Relaxed structures: Fm-3m ScS(100) on Fm-3m CeO2(110)

3 cells of ScS(100) on 2 of CeO2(110), with [011] along [1-10]; the film is strained by +4.2% and −1.8% in the plane and −0.1% along its normal. The learned potential PET-MAD placed the film on the substrate, for up to three pairs of terminations. DFT then relaxed up to 6 Å on each side of the interface, with the rest of the substrate held and the rest of the film rigid, and the same atoms of each slab alone.

The interface (20 Ce, 40 O, 15 S and 15 Sc atoms), relaxed in r2SCAN+rVV10:
90
Lattice="3.8341 0 0 0 10.8444 0 0 0 44.8" pbc="T T F"
O 0 1.415 7.234
O 3.826 3.987 7.238
O 0 6.837 7.234
O 3.826 9.41 7.238
Ce 1.918 2.706 7.362
Ce 1.918 8.128 7.362
Ce 0.001 5.419 8.997
Ce 0.001 10.841 8.997
O 1.92 1.36 9.108
O 1.917 4.057 9.109
O 1.92 6.782 9.108
O 1.917 9.479 9.109
O 0.001 1.354 11.025
O 3.833 4.06 11.024
O 0.001 6.776 11.025
O 3.833 9.482 11.024
Ce 1.918 2.711 11.069
Ce 1.918 8.133 11.069
Ce 0 0 12.933
O 1.917 1.355 12.933
O 1.917 4.067 12.933
Ce 0 5.422 12.933
O 1.917 6.778 12.933
O 1.917 9.489 12.933
O 0 1.355 14.85
Ce 1.917 2.711 14.85
O 0 4.067 14.85
O 0 6.778 14.85
Ce 1.917 8.133 14.85
O 0 9.489 14.85
Ce 0 0 16.767
O 1.917 1.355 16.767
O 1.917 4.067 16.767
Ce 0 5.422 16.767
O 1.917 6.778 16.767
O 1.917 9.489 16.767
O 0 1.355 18.684
Ce 1.917 2.711 18.684
O 0 4.067 18.684
O 0 6.778 18.684
Ce 1.917 8.133 18.684
O 0 9.489 18.684
Ce 3.834 0.005 20.563
O 1.917 1.352 20.619
O 1.917 4.071 20.619
Ce 0 5.417 20.563
O 1.917 6.795 20.691
O 1.917 9.472 20.691
Ce 1.916 2.712 22.476
Ce 1.916 8.134 22.513
O 3.833 1.348 22.553
O 3.833 4.075 22.553
O 3.833 6.794 22.684
O 3.833 9.474 22.685
Ce 3.833 0.054 24.348
Ce 3.833 5.37 24.348
O 1.916 1.447 24.575
O 1.916 3.978 24.575
O 1.916 6.558 25.058
O 1.916 9.711 25.058
Sc 1.916 2.712 26.064
Sc 1.916 6.434 27.025
Sc 1.916 9.834 27.025
S 3.833 0.934 27.123
S 3.833 4.49 27.123
S 3.833 8.134 27.185
Sc 3.833 0.928 29.731
S 1.916 2.713 29.71
Sc 3.834 4.497 29.731
S 1.916 6.319 29.715
S 1.916 9.951 29.715
Sc 3.834 8.135 29.757
S 0.001 0.906 32.326
Sc 1.918 2.713 32.326
S 0.001 4.521 32.326
Sc 1.918 6.328 32.326
S 0.001 8.136 32.326
Sc 1.918 9.943 32.326
Sc 0.006 0.904 34.937
S 1.92 2.71 34.863
Sc 0.006 4.519 34.937
S 1.92 6.325 34.863
Sc 0.006 8.133 34.937
S 1.92 9.94 34.863
Sc 1.921 2.709 37.321
Sc 1.921 6.323 37.321
Sc 1.921 9.938 37.321
S 0.004 0.902 37.608
S 0.004 4.517 37.608
S 0.004 8.132 37.608

The strained slab of Fm-3m ScS(100) alone (15 S and 15 Sc atoms), relaxed in r2SCAN+rVV10:
30
Lattice="3.8341 0 0 0 10.8444 0 0 0 24" pbc="T T F"
S 3.833 0.905 6.68
S 3.833 4.52 6.68
S 3.833 8.134 6.681
Sc 1.916 2.712 7.013
Sc 1.916 6.327 7.013
Sc 1.916 9.942 7.013
Sc 0 0.907 9.367
Sc 0 4.519 9.367
Sc 0 8.135 9.368
S 1.917 2.713 9.467
S 1.917 6.327 9.467
S 1.917 9.943 9.467
S 3.833 0.908 12.005
Sc 1.916 2.716 12.005
S 3.833 4.523 12.005
Sc 1.916 6.33 12.005
S 3.833 8.138 12.005
Sc 1.916 9.945 12.005
S 1.919 2.712 14.542
S 1.919 6.327 14.542
S 1.919 9.942 14.542
Sc 0.004 0.906 14.615
Sc 0.004 4.521 14.615
Sc 0.004 8.136 14.615
Sc 1.92 2.711 17
Sc 1.92 6.326 17
Sc 1.92 9.941 17
S 0.003 0.904 17.287
S 0.003 4.519 17.287
S 0.003 8.134 17.287
